Relaxed structures from a DFT study of one Ga atom on free-standing monolayer h-BN with a six-atom hole (one ring) whose 6 rim atoms each carry one H

They can include metastable forms and reference structures, such as a clean host or a free molecule. Learned potentials proposed many of the starting structures, and made any amorphous part.

A slab (B33GaH6N33, net moment 1 μB), relaxed in r2SCAN+rVV10:
73
Lattice="14.9964 0 0 -7.4982 12.9873 0 0 0 14" pbc="T T F"
H 1.523 0.879 5.838
B 2.548 1.472 6.004
H 0.026 1.963 5.953
H 7.506 11.26 6.015
N 3.767 0.737 6.094
N 2.521 2.897 6.092
N 0.01 2.956 6.12
B 1.267 3.627 6.134
B 7.508 10.07 6.124
N -4.935 11.523 6.137
H 5.829 12.003 6.125
B -3.73 12.271 6.126
N 6.263 0.73 6.201
N 8.757 0.729 6.248
H 13.533 0.857 6.161
B 5.019 1.454 6.162
B 7.511 1.451 6.229
N 5.015 2.896 6.183
N 7.511 2.894 6.235
N 12.504 2.904 6.226
B -1.246 3.63 6.175
B 3.769 3.62 6.171
B 6.264 3.616 6.221
B 8.76 3.615 6.245
B 11.255 3.621 6.228
N -1.241 5.07 6.203
N 1.265 5.065 6.208
N 3.764 5.059 6.227
N 6.262 5.057 6.239
N 8.76 5.057 6.235
N 11.257 5.062 6.21
B -2.491 5.785 6.212
B 0.012 5.785 6.217
B 2.514 5.782 6.235
B 5.013 5.778 6.247
B 7.511 5.776 6.236
B 10.009 5.78 6.22
N -2.488 7.225 6.215
N 0.011 7.225 6.24
N 7.51 7.218 6.226
N 10.009 7.22 6.21
B -3.737 7.944 6.2
B -1.239 7.946 6.227
B 6.259 7.934 6.236
B 8.76 7.936 6.202
N -3.734 9.382 6.177
N -1.238 9.387 6.224
N 6.262 9.378 6.203
N 8.755 9.38 6.16
B -4.982 10.106 6.155
B -2.487 10.109 6.189
B 0.01 10.108 6.245
B 5.002 10.098 6.249
N -2.48 11.552 6.166
N 0.01 11.551 6.239
H -5.805 12.027 6.153
B -1.236 12.273 6.2
N 11.25 0.729 6.292
B 10.004 1.451 6.264
N 10.008 2.895 6.257
N 2.51 7.222 6.267
N 5.01 7.218 6.264
B 1.26 7.944 6.261
B 3.759 7.939 6.275
N 1.259 9.386 6.271
N 3.755 9.379 6.287
B 2.507 10.106 6.282
N 2.5 11.549 6.281
N 4.956 11.52 6.259
B 1.256 12.273 6.259
B 3.746 12.272 6.275
B 12.479 1.473 6.39
Ga 14.032 0.711 8.162

A slab (B33GaH6N33, net moment 1 μB), relaxed in r2SCAN+rVV10:
73
Lattice="14.9964 0 0 -7.4982 12.9873 0 0 0 14" pbc="T T F"
H 1.518 0.863 5.845
H 7.507 11.242 5.903
B 2.546 1.456 5.988
H 0.028 1.943 5.997
B 7.509 10.053 6.029
N 3.767 0.721 6.051
N 6.263 0.714 6.147
B 5.019 1.438 6.115
N 0.011 2.939 6.145
N 2.52 2.881 6.078
N 5.015 2.88 6.138
B 1.267 3.611 6.132
B 3.77 3.604 6.136
B -3.736 7.927 6.143
B 8.761 7.92 6.13
N -3.733 9.365 6.109
N 6.262 9.362 6.115
N 8.755 9.363 6.075
B -4.981 10.089 6.077
B -2.486 10.092 6.125
N -4.934 11.506 6.061
N -2.48 11.536 6.104
H -5.805 12.009 6.073
H 5.83 11.989 6.056
B -3.73 12.255 6.066
B -1.236 12.257 6.141
N 8.757 0.713 6.198
H 13.534 0.842 6.155
B 7.511 1.435 6.179
B 10.004 1.435 6.226
N 7.511 2.878 6.187
N 10.008 2.879 6.229
N 12.505 2.887 6.233
B -1.244 3.613 6.186
B 6.265 3.6 6.171
B 8.761 3.599 6.204
B 11.256 3.604 6.215
N 1.266 5.05 6.186
N 3.764 5.044 6.181
N 6.262 5.041 6.182
N 8.76 5.041 6.188
N 11.258 5.046 6.187
N -1.24 5.053 6.193
B -2.49 5.769 6.186
B 0.012 5.769 6.192
B 2.514 5.767 6.192
B 5.013 5.762 6.188
B 7.512 5.76 6.177
B 10.009 5.763 6.177
N -2.487 7.209 6.17
N 0.012 7.209 6.196
N 2.511 7.207 6.208
N 5.011 7.203 6.193
N 7.511 7.202 6.154
N 10.01 7.204 6.152
B -1.238 7.93 6.177
B 1.261 7.929 6.204
B 3.76 7.924 6.205
B 6.26 7.918 6.158
N -1.237 9.371 6.163
N 1.259 9.37 6.205
N 3.756 9.363 6.21
B 0.011 10.092 6.182
B 2.507 10.09 6.212
B 5.004 10.083 6.17
N 0.01 11.535 6.177
N 2.501 11.533 6.217
N 4.957 11.505 6.19
B 1.256 12.257 6.2
B 3.746 12.256 6.218
N 11.25 0.712 6.255
B 12.477 1.455 6.38
Ga 13.991 0.628 8.155

A slab (B33GaH6N33, net moment 1 μB), relaxed in r2SCAN+rVV10:
73
Lattice="14.9964 0 0 -7.4982 12.9873 0 0 0 14" pbc="T T F"
H 1.522 0.881 5.853
H -5.784 12.029 5.949
H 13.506 0.872 6.005
B 2.549 1.471 6.016
N 3.77 0.735 6.098
B 12.476 1.468 6.12
N 2.523 2.894 6.109
B 1.265 3.622 6.144
H 7.51 11.292 6.144
N -4.932 11.518 6.117
H 5.812 12.035 6.101
B -3.723 12.272 6.135
N 6.264 0.73 6.228
N 11.253 0.735 6.194
B 5.021 1.455 6.175
B 7.511 1.453 6.246
B 10.001 1.454 6.232
H 0.016 1.947 6.18
N 5.016 2.896 6.188
N 7.511 2.895 6.24
N 10.007 2.895 6.226
N 12.501 2.893 6.166
N 0.014 2.952 6.16
B -1.236 3.62 6.168
B 3.77 3.62 6.172
B 6.264 3.618 6.223
B 8.758 3.618 6.237
B 11.254 3.619 6.206
N -1.239 5.063 6.187
N 1.267 5.064 6.178
N 3.765 5.059 6.208
N 6.263 5.058 6.235
N 8.76 5.058 6.235
N 11.259 5.059 6.214
B -2.486 5.78 6.206
B 0.014 5.78 6.199
B 2.513 5.781 6.206
B 5.013 5.779 6.229
B 7.512 5.78 6.243
B 10.011 5.779 6.221
N -2.484 7.22 6.218
N 0.013 7.222 6.229
N 2.511 7.221 6.239
N 5.01 7.22 6.243
N 10.013 7.219 6.209
B -3.732 7.938 6.211
B -1.235 7.942 6.229
B 1.262 7.942 6.246
B 8.764 7.938 6.223
N -3.727 9.378 6.201
N -1.234 9.385 6.24
N 8.768 9.378 6.218
B -4.976 10.094 6.17
B -2.482 10.106 6.216
N 4.957 11.52 6.239
N -2.478 11.551 6.208
B -1.233 12.274 6.235
B 3.749 12.271 6.236
N 8.757 0.73 6.261
N 7.512 7.221 6.251
B 3.759 7.939 6.253
B 6.26 7.939 6.254
N 1.26 9.385 6.267
N 3.754 9.379 6.27
N 6.257 9.379 6.275
B 0.013 10.107 6.259
B 2.508 10.106 6.273
B 5.003 10.096 6.258
N 0.012 11.551 6.264
N 2.503 11.551 6.277
B 1.258 12.273 6.27
B 7.516 10.072 6.377
Ga 7.617 11.798 8.147

A slab (B33GaH6N33, net moment 1 μB), relaxed in r2SCAN+rVV10:
73
Lattice="14.9964 0 0 -7.4982 12.9873 0 0 0 14" pbc="T T F"
H 7.514 11.249 5.848
H 5.826 12.002 5.941
H 1.514 0.875 6.004
B 7.513 10.064 6.006
N 3.767 0.735 6.144
B 2.546 1.469 6.11
H 0.032 1.956 6.121
N 6.264 9.375 6.088
N 8.758 9.375 6.094
B -4.979 10.101 6.123
B 5.006 10.096 6.125
N -4.933 11.518 6.131
N 4.958 11.519 6.11
H -5.805 12.02 6.148
B -3.73 12.268 6.143
N 6.264 0.728 6.189
N 8.758 0.726 6.191
N 11.25 0.725 6.212
H 13.537 0.858 6.15
B 7.512 1.449 6.2
B 10.005 1.448 6.213
B 5.02 1.452 6.184
N 2.522 2.894 6.187
N 5.017 2.893 6.206
N 7.513 2.891 6.217
N 10.01 2.892 6.246
B 1.269 3.624 6.235
B 3.772 3.618 6.217
B 6.267 3.613 6.218
B 8.763 3.612 6.232
N 3.767 5.058 6.246
N 6.264 5.055 6.224
N 8.762 5.054 6.226
N 11.26 5.058 6.242
B 5.016 5.776 6.23
B 7.514 5.773 6.211
B 10.012 5.776 6.223
N -2.485 7.222 6.23
N 2.514 7.221 6.249
N 5.013 7.217 6.213
N 7.513 7.215 6.176
N 10.012 7.217 6.197
B -3.734 7.94 6.194
B -1.236 7.943 6.232
B 1.263 7.942 6.243
B 3.762 7.938 6.22
B 6.262 7.931 6.162
B 8.763 7.933 6.159
N -3.731 9.378 6.159
N -1.235 9.384 6.208
N 1.262 9.383 6.221
N 3.759 9.378 6.194
B -2.485 10.105 6.177
B 0.012 10.106 6.208
B 2.509 10.104 6.199
N -2.479 11.549 6.162
N 0.012 11.548 6.194
N 2.502 11.546 6.184
B -1.235 12.27 6.181
B 1.257 12.27 6.192
B 3.746 12.27 6.16
N 12.507 2.898 6.287
N 0.014 2.954 6.251
B -1.242 3.626 6.269
B 11.259 3.616 6.257
N -1.238 5.067 6.271
N 1.268 5.064 6.27
B -2.487 5.782 6.251
B 0.014 5.782 6.268
B 2.516 5.781 6.257
N 0.014 7.223 6.255
B 12.477 1.462 6.384
Ga 13.899 0.49 8.152

A slab (B33GaH6N33, net moment 1 μB), relaxed in r2SCAN+rVV10:
73
Lattice="14.9964 0 0 -7.4982 12.9873 0 0 0 14" pbc="T T F"
Ga 13.959 0.561 5.875
B 12.476 1.453 7.645
N 6.262 0.715 7.849
N 8.756 0.714 7.826
N 11.249 0.713 7.785
B 7.51 1.436 7.832
B 10.003 1.436 7.804
N 0.011 2.942 7.837
N 5.015 2.881 7.844
N 7.511 2.879 7.822
N 10.008 2.879 7.793
N 12.505 2.887 7.773
B -1.244 3.614 7.807
B 1.267 3.612 7.841
B 3.769 3.606 7.839
B 6.264 3.601 7.825
B 8.76 3.6 7.809
B 11.256 3.604 7.798
N 3.764 5.045 7.801
N 6.262 5.042 7.814
N 8.76 5.042 7.82
N 11.258 5.046 7.82
N -1.241 5.054 7.801
N 1.266 5.051 7.795
B -2.49 5.77 7.814
B 0.012 5.77 7.797
B 2.514 5.768 7.791
B 5.013 5.763 7.803
B 7.511 5.761 7.825
B 10.009 5.764 7.828
N -2.488 7.21 7.83
N 0.012 7.211 7.798
N 2.511 7.208 7.783
N 5.011 7.204 7.802
N 7.51 7.203 7.847
N 10.009 7.205 7.848
B -1.238 7.931 7.821
B 1.26 7.93 7.792
B 3.759 7.925 7.793
B 6.26 7.919 7.844
N -1.238 9.372 7.836
N 1.259 9.371 7.8
N 3.756 9.365 7.799
B 0.01 10.093 7.823
B 2.507 10.091 7.802
N 0.009 11.536 7.833
N 2.5 11.533 7.809
B 1.255 12.258 7.82
B 3.744 12.257 7.82
N 3.765 0.722 7.909
H 13.535 0.842 7.869
B 5.018 1.439 7.864
N 2.519 2.881 7.885
B -3.737 7.928 7.855
B 8.76 7.921 7.867
N -3.734 9.366 7.883
N 6.262 9.363 7.897
N 8.755 9.364 7.917
B -4.982 10.09 7.904
B -2.487 10.093 7.868
B 5.003 10.083 7.852
N -4.936 11.507 7.897
N -2.481 11.537 7.882
N 4.955 11.506 7.852
H -5.807 12.01 7.867
B -3.732 12.256 7.9
B -1.237 12.258 7.857
B 2.544 1.456 7.963
H 0.028 1.945 7.976
B 7.509 10.054 7.982
H 5.826 11.989 8.005
H 1.516 0.861 8.089
H 7.51 11.24 8.125

A slab (B33GaH6N33, net moment 1 μB), relaxed in r2SCAN+rVV10:
73
Lattice="14.9964 0 0 -7.4982 12.9873 0 0 0 14" pbc="T T F"
Ga 1.629 1.989 5.598
N 8.71 0.698 7.626
N 11.21 0.704 7.602
H 13.472 0.84 7.598
B 7.46 1.418 7.64
B 9.955 1.421 7.613
B 12.433 1.435 7.61
N 7.461 2.861 7.633
N 9.96 2.863 7.615
N 12.457 2.862 7.631
B 8.709 3.583 7.622
B 11.205 3.588 7.622
N 6.213 5.024 7.643
N 8.712 5.024 7.624
N 11.211 5.027 7.626
B 7.462 5.743 7.632
B 9.961 5.747 7.627
B -2.536 5.751 7.639
N -2.533 7.19 7.649
N 4.964 7.187 7.649
N 7.464 7.185 7.632
N 9.964 7.187 7.636
B -3.782 7.91 7.649
B 6.214 7.903 7.633
B 8.714 7.904 7.635
N 3.711 9.349 7.635
N 6.218 9.347 7.618
N 8.71 9.347 7.639
B 7.465 10.041 7.62
B 2.464 10.076 7.64
B 4.959 10.071 7.612
H 7.466 11.236 7.605
N 2.458 11.519 7.625
N 4.911 11.488 7.587
H 5.782 11.988 7.571
B 1.213 12.241 7.636
B 3.708 12.237 7.603
N 6.214 0.696 7.666
B 4.961 1.412 7.703
N -0.025 2.921 7.72
N 4.963 2.861 7.681
B -1.288 3.593 7.664
B 3.721 3.588 7.703
B 6.212 3.581 7.651
N -1.286 5.031 7.656
N 1.218 5.047 7.747
N 3.714 5.028 7.688
B 4.965 5.747 7.659
B -0.035 5.757 7.695
B 2.468 5.758 7.708
N -0.035 7.195 7.677
N 2.466 7.195 7.679
B -1.284 7.914 7.662
B 1.216 7.915 7.674
B 3.715 7.912 7.654
N -3.779 9.348 7.666
N -1.281 9.353 7.665
N 1.215 9.355 7.658
B -5.026 10.074 7.666
B -2.53 10.074 7.677
B -0.033 10.076 7.662
N -4.976 11.49 7.697
N -2.52 11.514 7.701
N -0.032 11.518 7.658
H -5.839 12.005 7.687
B -3.768 12.236 7.734
B -1.28 12.239 7.677
N 3.721 0.692 7.776
N 2.463 2.865 7.77
B 1.221 3.615 7.776
B 2.455 1.398 7.886
H -0.02 1.921 7.853
H 1.512 0.865 8.402

A slab (B33GaH6N33, net moment 1 μB), relaxed in r2SCAN+rVV10:
73
Lattice="14.9964 0 0 -7.4982 12.9873 0 0 0 14" pbc="T T F"
Ga 13.34 1.997 5.598
N 3.76 0.71 7.605
N 6.26 0.704 7.624
H 1.499 0.846 7.601
B 2.537 1.44 7.614
B 5.016 1.427 7.615
B 7.51 1.423 7.636
N 2.513 2.868 7.637
N 5.011 2.869 7.615
N 7.509 2.867 7.629
B 3.766 3.594 7.624
B 6.262 3.589 7.619
B 8.758 3.587 7.644
N 3.76 5.033 7.624
N 6.259 5.03 7.617
N 8.758 5.029 7.634
B 7.508 5.749 7.621
B 2.51 5.757 7.638
B 5.01 5.753 7.62
B 10.006 5.752 7.65
N 2.507 7.196 7.642
N 5.007 7.192 7.624
N 7.507 7.191 7.618
N 10.007 7.192 7.637
B -3.741 7.917 7.646
B 3.756 7.916 7.638
B 6.256 7.91 7.621
B 8.757 7.909 7.62
N -3.737 9.355 7.627
N 6.26 9.353 7.625
N 8.752 9.353 7.608
B 7.506 10.047 7.611
B -4.985 10.076 7.606
B -2.49 10.082 7.634
H 7.505 11.242 7.603
N -4.937 11.494 7.586
N -2.484 11.525 7.622
H -5.808 11.994 7.572
B -3.734 12.243 7.602
B -1.239 12.246 7.633
N 8.756 0.702 7.661
B 10.009 1.418 7.698
N 0 2.927 7.73
N 10.008 2.867 7.677
B 1.262 3.599 7.671
B 11.249 3.594 7.7
N 1.26 5.037 7.659
N 11.256 5.034 7.683
N -1.244 5.053 7.748
B -2.494 5.763 7.704
B 0.01 5.763 7.695
N -2.492 7.2 7.673
N 0.009 7.201 7.673
B -1.242 7.921 7.668
B 1.258 7.92 7.655
N -1.241 9.361 7.652
N 1.255 9.359 7.656
N 3.753 9.353 7.654
B 0.007 10.082 7.654
B 2.504 10.08 7.666
B 5 10.08 7.653
N 0.006 11.524 7.652
N 2.494 11.52 7.691
N 4.95 11.496 7.687
H 5.813 12.011 7.677
B 1.254 12.245 7.67
B 3.742 12.242 7.726
N 11.25 0.698 7.772
N 12.507 2.871 7.771
B -1.246 3.62 7.78
B 12.515 1.403 7.886
H -0.005 1.928 7.864
H 13.458 0.87 8.402

A slab (B33H6N33), relaxed in r2SCAN+rVV10:
72
Lattice="14.9964 0 0 -7.4982 12.9873 0 0 0 14" pbc="T T F"
N 3.72 0.704 6.973
N 6.218 0.699 6.99
N 8.711 0.699 7.009
N 11.209 0.704 7.026
H 1.462 0.839 6.969
H 13.467 0.839 7.033
B 2.497 1.437 6.975
B 4.973 1.422 6.984
B 7.465 1.42 7
B 9.956 1.422 7.016
B 12.432 1.437 7.025
H -0.034 1.922 6.994
N -0.034 2.926 6.998
N 2.474 2.862 6.987
N 4.969 2.864 6.991
N 7.465 2.863 7.002
N 9.96 2.864 7.012
N 12.455 2.862 7.015
B -1.285 3.593 7.008
B 1.218 3.593 6.996
B 3.723 3.588 6.994
B 6.217 3.585 7
B 8.712 3.585 7.007
B 11.207 3.588 7.012
N -1.287 5.035 7.009
N 1.22 5.035 7.005
N 3.718 5.028 7.005
N 6.216 5.026 7.007
N 8.713 5.026 7.007
N 11.211 5.028 7.009
B 4.966 5.747 7.011
B 7.465 5.745 7.009
B 9.963 5.747 7.007
B -2.535 5.751 7.008
B -0.034 5.751 7.009
B 2.467 5.751 7.009
N -2.533 7.191 7.005
N -0.034 7.193 7.011
N 2.465 7.191 7.017
N 4.965 7.188 7.019
N 7.465 7.187 7.012
N 9.964 7.188 7.003
B -3.781 7.909 7
B -1.283 7.913 7.006
B 1.215 7.913 7.015
B 3.713 7.909 7.022
B 6.214 7.904 7.019
B 8.715 7.904 7.005
N -3.778 9.348 6.992
N 3.71 9.348 7.028
N 6.218 9.348 7.024
N 8.711 9.348 6.999
N -1.282 9.354 7.001
N 1.214 9.354 7.017
B 7.465 10.041 7.013
B -5.025 10.071 6.985
B -2.53 10.075 6.991
B -0.034 10.076 7.007
B 2.463 10.075 7.024
B 4.958 10.071 7.031
H 7.465 11.236 7.014
N -4.976 11.487 6.966
N -2.524 11.519 6.983
N -0.034 11.519 7.004
N 2.457 11.519 7.024
N 4.909 11.488 7.038
H -5.846 11.99 6.961
H 5.779 11.99 7.039
B -3.774 12.238 6.972
B -1.28 12.241 6.992
B 1.213 12.241 7.012
B 3.706 12.238 7.03
